Relaxed structures: CaHfO3/NaTaO3 on KTaO3(001)

Each layer is strained to the substrate's lattice, and an alloy is one ordered cell. In a superlattice, the layers' middles were held while the interfaces relaxed.

A superlattice of the two layers (Ca11Hf11Na13O72Ta13), relaxed in r2SCAN:
120
Lattice="5.643 0 0 0 5.643 0 0 0 47.039" pbc="T T T"
Ta 2.778 2.827 0
Hf 0.031 5.625 0.004
O 4.005 1.331 0.43
O 4.397 4.076 0.439
Ca 5.585 2.598 1.941
Ca 2.862 5.425 1.935
O 0.541 0.228 1.997
O 2.3 3.02 1.959
O 3.93 1.123 3.552
O 4.53 3.944 3.554
Hf 5.631 0.014 3.986
Hf 2.835 2.832 3.99
O 1.134 1.697 4.409
O 1.689 4.513 4.395
Ca 2.757 0.256 5.968
O 3.402 2.618 5.972
Ca 0.064 3.08 5.971
O 5.062 5.438 5.977
O 1.13 1.69 7.539
O 1.692 4.512 7.539
Hf 0 0 7.972
Hf 2.821 2.821 7.972
O 3.951 1.131 8.405
O 4.513 3.953 8.405
O 0.579 0.209 9.965
Ca 5.586 2.568 9.965
O 2.242 3.031 9.965
Ca 2.879 5.39 9.965
O 3.951 1.131 11.526
O 4.513 3.953 11.526
Hf 0 0 11.958
Hf 2.821 2.821 11.958
O 1.13 1.69 12.391
O 1.692 4.512 12.391
Ca 2.764 0.253 13.951
O 3.401 2.612 13.951
Ca 0.057 3.075 13.951
O 5.064 5.434 13.951
O 1.135 1.682 15.505
O 1.681 4.503 15.505
Hf 5.641 0.004 15.948
Hf 2.818 2.822 15.948
O 3.948 1.13 16.379
O 4.505 3.959 16.399
O 0.578 0.205 17.946
O 2.242 3.029 17.943
Ca 5.56 2.585 17.995
Ca 2.889 5.392 17.967
O 3.964 1.176 19.482
O 4.472 3.985 19.579
Hf 0.018 0.018 19.924
Hf 2.775 2.808 19.928
O 1.041 1.763 20.315
O 1.643 4.494 20.341
Na 2.775 0.183 21.915
Ca 0.033 3.104 21.891
O 3.309 2.656 21.985
O 5.181 5.478 21.993
O 1.222 1.528 23.545
O 1.514 4.282 23.554
Ta 5.593 0.124 23.859
Ta 2.844 2.922 23.852
O 4.354 4.051 24.136
O 4.093 1.244 24.177
O 2.435 2.741 25.793
O 0.39 5.556 25.79
Na 2.811 0.184 25.899
Na 0.007 3.016 25.877
O 4.339 1.496 27.458
O 4.13 4.317 27.456
Ta 0.01 0.122 27.714
Ta 2.813 2.943 27.714
O 1.499 1.307 27.973
O 1.328 4.131 27.977
O 3.194 2.802 29.647
O 5.272 5.624 29.646
Na 2.8 0.065 29.682
Na 0.021 2.888 29.681
O 1.411 1.41 31.325
O 1.41 4.232 31.325
Ta 0 0 31.583
Ta 2.821 2.821 31.583
O 4.233 1.411 31.842
O 4.232 4.233 31.842
O 0.376 0 33.515
Na 2.86 0.001 33.515
O 2.446 2.822 33.515
Na 5.604 2.822 33.515
O 4.233 1.411 35.189
O 4.232 4.233 35.189
Ta 0 0 35.447
Ta 2.821 2.821 35.447
O 1.411 1.41 35.706
O 1.41 4.232 35.706
O 5.267 0 37.379
Na 0.039 2.821 37.379
O 3.197 2.821 37.379
Na 2.783 5.642 37.379
O 1.326 1.505 39.046
O 1.494 4.324 39.047
Ta 2.812 2.699 39.31
Ta 0.007 5.518 39.315
O 4.123 1.316 39.568
O 4.336 4.137 39.57
O 0.375 0.079 41.23
Na 5.614 2.602 41.207
O 2.444 2.894 41.238
Na 2.851 5.437 41.213
O 4.209 1.4 42.888
O 4.26 4.206 42.899
Ta 2.826 2.692 43.161
Ta 0.004 5.507 43.174
O 1.417 1.418 43.423
O 1.423 4.24 43.435
Na 5.623 2.669 44.965
Na 2.84 5.546 44.981
O 5.231 0.06 45.051
O 3.217 2.833 45.113
O 1.188 1.775 46.812
O 1.739 4.537 46.821
